Relaxed structures: Fm-3m Au(111) on Pmc21 ScAlN2(100) [wurtzite (11-20)]

4 cells of Au(111) on 1 of ScAlN2(100), with [1-21] along [001]; the film is strained by +1.7% and −2.0% in the plane and +0.2% along its normal. The learned potential PET-MAD placed the film on the substrate, for up to three pairs of terminations. DFT then relaxed up to 6 Å on each side of the interface, with the rest of the substrate held and the rest of the film rigid, and the same atoms of each slab alone.

The interface (12 Al, 20 Au, 24 N and 12 Sc atoms), relaxed in r2SCAN+rVV10:
68
Lattice="4.9339 0 0 0 5.9155 0 0 0 43.2" pbc="T T F"
Sc 2.434 1.011 6.59
Sc 4.901 4.91 6.592
N 4.542 0.983 6.726
N 2.078 4.938 6.726
N 1.951 2.125 8.228
N 4.422 3.794 8.228
Al 0.052 1.985 8.27
Al 2.521 3.933 8.269
Sc 2.454 1.039 9.931
Sc 4.924 4.878 9.932
N 4.621 1.086 9.957
N 2.154 4.832 9.957
Al 0.092 2.013 11.595
N 1.97 2.132 11.595
N 4.437 3.784 11.595
Al 2.559 3.903 11.595
Sc 2.464 1.038 13.255
N 4.626 1.085 13.255
N 2.159 4.83 13.255
Sc 4.931 4.878 13.255
Al 0.092 2.013 14.916
N 1.97 2.132 14.916
N 4.437 3.784 14.916
Al 2.559 3.903 14.916
Sc 2.464 1.038 16.577
N 4.626 1.085 16.577
N 2.159 4.83 16.577
Sc 4.931 4.878 16.577
Al 0.092 2.013 18.238
N 1.97 2.132 18.238
N 4.437 3.784 18.238
Al 2.559 3.903 18.238
Sc 2.464 1.038 19.899
N 4.626 1.085 19.899
N 2.159 4.83 19.899
Sc 4.931 4.878 19.899
Al 0.092 2.022 21.537
Al 2.559 3.893 21.537
N 1.975 2.117 21.572
N 4.442 3.798 21.572
N 4.597 1.071 23.166
N 2.13 4.844 23.166
Sc 2.45 1.024 23.257
Sc 4.917 4.891 23.258
Al 0.072 2.036 24.728
Al 2.539 3.878 24.728
N 1.899 2.169 24.839
N 4.366 3.746 24.839
Au 4.489 0.733 26.93
Au 2.022 5.181 26.93
Au 2.05 2.131 27.07
Au 4.516 3.783 27.07
Au 1.236 0.735 29.412
Au 3.705 2.217 29.386
Au 1.238 3.695 29.386
Au 3.703 5.177 29.412
Au 2.891 0.737 31.77
Au 0.424 2.216 31.77
Au 2.891 3.695 31.77
Au 0.424 5.173 31.77
Au 4.547 0.732 34.145
Au 2.08 2.211 34.145
Au 4.547 3.689 34.145
Au 2.08 5.168 34.145
Au 1.267 0.733 36.578
Au 3.734 2.212 36.578
Au 1.267 3.69 36.578
Au 3.734 5.169 36.578

The slab of Pmc21 ScAlN2(100) [wurtzite (11-20)] alone (12 Al, 24 N and 12 Sc atoms), relaxed in r2SCAN+rVV10:
48
Lattice="4.9339 0 0 0 5.9155 0 0 0 32" pbc="T T F"
Sc 2.434 1.011 6.853
Sc 4.901 4.91 6.854
N 4.542 0.983 6.988
N 2.078 4.938 6.988
Al 0.052 1.985 8.532
N 1.951 2.125 8.49
N 4.422 3.794 8.49
Al 2.521 3.933 8.532
Sc 2.454 1.039 10.193
N 4.621 1.086 10.219
N 2.154 4.832 10.219
Sc 4.924 4.878 10.195
Al 0.092 2.013 11.857
N 1.97 2.132 11.857
N 4.437 3.784 11.857
Al 2.559 3.903 11.857
Sc 2.464 1.038 13.518
N 4.626 1.085 13.518
N 2.159 4.83 13.518
Sc 4.931 4.878 13.518
Al 0.092 2.013 15.178
N 1.97 2.132 15.178
N 4.437 3.784 15.178
Al 2.559 3.903 15.178
Sc 2.464 1.038 16.839
N 4.626 1.085 16.839
N 2.159 4.83 16.839
Sc 4.931 4.878 16.839
Al 0.092 2.013 18.5
N 1.97 2.132 18.5
N 4.437 3.784 18.5
Al 2.559 3.903 18.5
Sc 2.464 1.038 20.161
N 4.626 1.085 20.161
N 2.159 4.83 20.161
Sc 4.931 4.878 20.161
Al 0.094 2.027 21.794
N 1.979 2.111 21.834
N 4.446 3.805 21.834
Al 2.561 3.888 21.794
N 4.6 1.103 23.443
N 2.133 4.812 23.444
Sc 2.453 0.998 23.529
Sc 4.92 4.917 23.53
Al 0.165 2.218 24.86
Al 2.632 3.696 24.86
N 1.922 2.082 25.144
N 4.389 3.833 25.145

The strained slab of Fm-3m Au(111) alone (20 Au atoms), relaxed in r2SCAN+rVV10:
20
Lattice="4.9339 0 0 0 5.9155 0 0 0 23.04" pbc="T T F"
Au 4.472 0.742 6.804
Au 2.006 2.22 6.804
Au 4.472 3.699 6.804
Au 2.005 5.178 6.804
Au 1.228 0.739 9.175
Au 3.695 2.218 9.175
Au 1.228 3.697 9.175
Au 3.695 5.176 9.175
Au 2.901 0.736 11.525
Au 0.434 2.215 11.525
Au 2.901 3.694 11.525
Au 0.434 5.173 11.525
Au 4.557 0.731 13.901
Au 2.09 2.21 13.901
Au 4.557 3.689 13.901
Au 2.09 5.168 13.901
Au 1.277 0.732 16.334
Au 3.744 2.211 16.334
Au 1.277 3.689 16.334
Au 3.744 5.168 16.334

The interface (12 Al, 20 Au, 24 N and 12 Sc atoms), relaxed in r2SCAN+rVV10:
68
Lattice="4.9339 0 0 0 5.9155 0 0 0 44.8" pbc="T T F"
N 1.918 2.082 7.265
N 4.385 3.836 7.265
Al 0.166 2.229 7.573
Al 2.633 3.689 7.574
Sc 2.455 1.004 8.882
Sc 4.923 4.914 8.883
N 4.599 1.103 8.969
N 2.132 4.816 8.968
Al 0.088 2.025 10.623
N 1.971 2.114 10.571
N 4.437 3.802 10.571
Al 2.554 3.891 10.622
Sc 2.464 1.038 12.25
N 4.626 1.085 12.25
N 2.159 4.83 12.25
Sc 4.931 4.878 12.25
Al 0.092 2.013 13.911
N 1.97 2.132 13.911
N 4.437 3.784 13.911
Al 2.559 3.903 13.911
Sc 2.464 1.038 15.572
N 4.626 1.085 15.572
N 2.159 4.83 15.572
Sc 4.931 4.878 15.572
Al 0.092 2.013 17.233
N 1.97 2.132 17.233
N 4.437 3.784 17.233
Al 2.559 3.903 17.233
Sc 2.464 1.038 18.894
N 4.626 1.085 18.894
N 2.159 4.83 18.894
Sc 4.931 4.878 18.894
Al 0.092 2.013 20.554
N 1.97 2.132 20.554
N 4.437 3.784 20.554
Al 2.559 3.903 20.554
Sc 2.453 1.037 22.224
N 4.614 1.08 22.193
N 2.147 4.834 22.194
Sc 4.92 4.878 22.224
Al 0.073 2 23.845
Al 2.54 3.913 23.845
N 1.948 2.142 23.897
N 4.415 3.772 23.896
N 4.531 0.938 25.353
N 2.064 4.974 25.354
Sc 2.439 1.065 25.557
Sc 4.906 4.847 25.558
Au 4.669 0.856 27.744
Au 2.203 5.055 27.743
Au 2.158 2.24 28.084
Au 4.626 3.67 28.083
Au 1.283 0.68 30.253
Au 3.75 5.225 30.253
Au 3.807 2.182 30.389
Au 1.34 3.724 30.389
Au 2.96 0.733 32.696
Au 0.493 2.211 32.696
Au 2.96 3.69 32.696
Au 0.493 5.169 32.696
Au 4.615 0.728 35.071
Au 2.148 2.207 35.071
Au 4.615 3.685 35.071
Au 2.148 5.164 35.071
Au 1.335 0.728 37.504
Au 3.802 2.207 37.504
Au 1.335 3.686 37.504
Au 3.802 5.165 37.504

The slab of Pmc21 ScAlN2(100) [wurtzite (11-20)] alone (12 Al, 24 N and 12 Sc atoms), relaxed in r2SCAN+rVV10:
48
Lattice="4.9339 0 0 0 5.9155 0 0 0 32" pbc="T T F"
N 1.918 2.082 6.851
N 4.385 3.836 6.851
Al 0.166 2.229 7.159
Al 2.633 3.689 7.16
Sc 2.455 1.004 8.468
Sc 4.923 4.914 8.469
N 4.599 1.103 8.554
N 2.132 4.816 8.554
Al 0.088 2.025 10.209
N 1.971 2.114 10.157
N 4.437 3.802 10.157
Al 2.554 3.891 10.208
Sc 2.464 1.038 11.836
N 4.626 1.085 11.836
N 2.159 4.83 11.836
Sc 4.931 4.878 11.836
Al 0.092 2.013 13.497
N 1.97 2.132 13.497
N 4.437 3.784 13.497
Al 2.559 3.903 13.497
Sc 2.464 1.038 15.158
N 4.626 1.085 15.158
N 2.159 4.83 15.158
Sc 4.931 4.878 15.158
Al 0.092 2.013 16.819
N 1.97 2.132 16.819
N 4.437 3.784 16.819
Al 2.559 3.903 16.819
Sc 2.464 1.038 18.479
N 4.626 1.085 18.479
N 2.159 4.83 18.479
Sc 4.931 4.878 18.479
Al 0.092 2.013 20.14
N 1.97 2.132 20.14
N 4.437 3.784 20.14
Al 2.559 3.903 20.14
Sc 2.45 1.036 21.81
N 4.613 1.085 21.778
N 2.146 4.83 21.778
Sc 4.917 4.88 21.81
Al 0.061 1.991 23.453
N 1.953 2.126 23.499
N 4.419 3.789 23.499
Al 2.527 3.924 23.453
N 4.533 0.971 24.988
N 2.066 4.944 24.988
Sc 2.445 1.012 25.123
Sc 4.912 4.903 25.122
